Relaxed surfaces of MgCu3 (Pm-3m)

Miller indices refer to the conventional cell with roughly a = 3.8 Å. A slab's termination, or an adsorbate's site, needn't be the most stable one. Unless it was free, the lattice is the bulk crystal's, which may come from another functional.

A (111) slab (21 Cu and 7 Mg atoms), relaxed in r2SCAN:
28
Lattice="5.2681 0 0 2.6341 4.5623 0 0 0 27.2242" pbc="T T F"
Mg 0 0 6.851
Cu 2.634 0.03 7.293
Cu 1.343 2.266 7.293
Cu 3.925 2.266 7.293
Cu 1.278 0.738 9.309
Cu 3.99 0.738 9.309
Cu 2.634 3.086 9.309
Mg 5.268 3.042 9.364
Mg 2.634 1.521 11.436
Cu 5.268 1.516 11.48
Cu 3.947 3.804 11.48
Cu 6.589 3.804 11.48
Mg 0 0 13.612
Cu 2.634 0 13.612
Cu 1.317 2.281 13.612
Cu 3.951 2.281 13.612
Cu 1.313 0.758 15.744
Cu 3.955 0.758 15.744
Cu 2.634 3.046 15.744
Mg 5.268 3.042 15.788
Mg 2.634 1.521 17.86
Cu 5.268 1.476 17.915
Cu 3.912 3.824 17.915
Cu 6.624 3.824 17.915
Cu 3.977 2.296 19.931
Cu 6.56 2.296 19.931
Cu 5.268 4.533 19.931
Mg 0 0 20.373

A (100) slab (12 Cu and 4 Mg atoms), relaxed in r2SCAN with the first 8 atoms held:
16
Lattice="3.7251 0 0 0 3.7251 0 0 0 27.3579" pbc="T T F"
Mg 0 0 10.885
Cu 1.863 1.863 10.885
Cu 1.863 0 12.748
Cu 0 1.863 12.748
Mg 0 0 14.61
Cu 1.863 1.863 14.61
Cu 1.863 0 16.473
Cu 0 1.863 16.473
Mg 0 0 6.967
Cu 1.863 1.863 7.466
Cu 1.863 0 9.035
Cu 0 1.863 9.035
Mg 0 0 18.328
Cu 1.863 1.863 18.353
Cu 1.863 0 20.12
Cu 0 1.863 20.12

A (221) slab (27 Cu and 9 Mg atoms), relaxed in r2SCAN:
36
Lattice="5.2681 0 0 2.6341 7.9022 0 0 0 25.4954" pbc="T T F"
Cu 2.561 6.117 7.325
Mg 5.196 7.049 7.714
Cu 5.197 0.49 7.864
Mg 2.561 2.466 8.498
Cu 3.998 4.665 8.527
Cu 6.393 4.665 8.527
Cu 5.195 2.586 9.144
Cu 1.338 0.521 9.801
Cu 3.785 0.521 9.801
Mg 2.562 6.217 10.043
Cu 5.196 6.157 10.286
Cu 3.843 3.956 10.884
Cu 6.548 3.956 10.884
Cu 2.562 1.885 11.49
Mg 5.196 1.783 11.618
Cu 3.853 7.415 12.093
Cu 6.539 7.415 12.093
Cu 2.562 5.268 12.748
Mg 5.196 5.268 12.748
Cu 1.271 3.121 13.402
Cu 3.853 3.121 13.402
Mg 2.562 0.851 13.877
Cu 5.196 0.749 14.005
Cu 3.843 6.58 14.611
Cu 6.548 6.58 14.611
Cu 5.196 4.38 15.209
Mg 2.562 4.319 15.452
Cu 1.151 2.113 15.694
Cu 3.972 2.113 15.694
Cu 2.561 0.048 16.351
Mg 5.195 0.168 16.998
Cu 3.998 5.872 16.969
Cu 6.393 5.871 16.968
Cu 2.562 2.144 17.632
Mg 5.196 3.487 17.782
Cu 2.561 4.419 18.17

A (211) slab (42 Cu and 14 Mg atoms), relaxed in r2SCAN:
56
Lattice="5.2681 0 0 0 12.9042 0 0 0 24.9654" pbc="T T F"
Mg 0 12.879 7.109
Cu 2.634 0.372 7.522
Cu 1.257 2.239 8.023
Cu 4.011 2.239 8.023
Cu 1.282 8.473 8.12
Cu 3.986 8.473 8.12
Mg 2.634 4.445 8.332
Mg 2.634 10.746 8.292
Cu 0 10.647 8.74
Cu 0 4.307 8.807
Cu 1.273 6.388 9.452
Cu 3.995 6.388 9.452
Cu 1.276 12.78 9.475
Cu 3.992 12.78 9.475
Mg 0 2.087 10.246
Cu 2.634 2.164 10.161
Cu 2.634 8.619 10.19
Mg 0 8.553 10.286
Cu 1.36 4.276 10.93
Cu 3.909 4.276 10.93
Cu 1.351 10.73 10.942
Cu 3.917 10.73 10.942
Mg 2.634 0.027 11.73
Mg 2.634 6.468 11.708
Cu 0 6.405 11.758
Cu 0 12.864 11.755
Cu 1.317 2.151 12.483
Cu 3.951 2.151 12.483
Cu 1.317 8.603 12.483
Cu 3.951 8.603 12.483
Mg 0 4.274 13.236
Cu 2.634 4.342 13.21
Cu 2.634 10.801 13.207
Mg 0 10.737 13.258
Cu 1.275 0.025 14.035
Cu 3.994 0.025 14.035
Cu 1.283 6.475 14.024
Cu 3.985 6.475 14.024
Mg 2.634 2.214 14.72
Mg 2.634 8.652 14.68
Cu 0 2.137 14.805
Cu 0 8.587 14.776
Cu 1.358 4.425 15.491
Cu 3.91 4.425 15.491
Cu 1.361 10.818 15.514
Cu 3.907 10.818 15.514
Cu 2.634 6.558 16.225
Cu 2.634 12.899 16.158
Mg 0 12.761 16.633
Mg 0 6.46 16.673
Cu 1.352 8.733 16.846
Cu 3.916 8.733 16.846
Cu 1.377 2.062 16.942
Cu 3.891 2.062 16.942
Cu 0 3.929 17.444
Mg 2.634 4.326 17.857
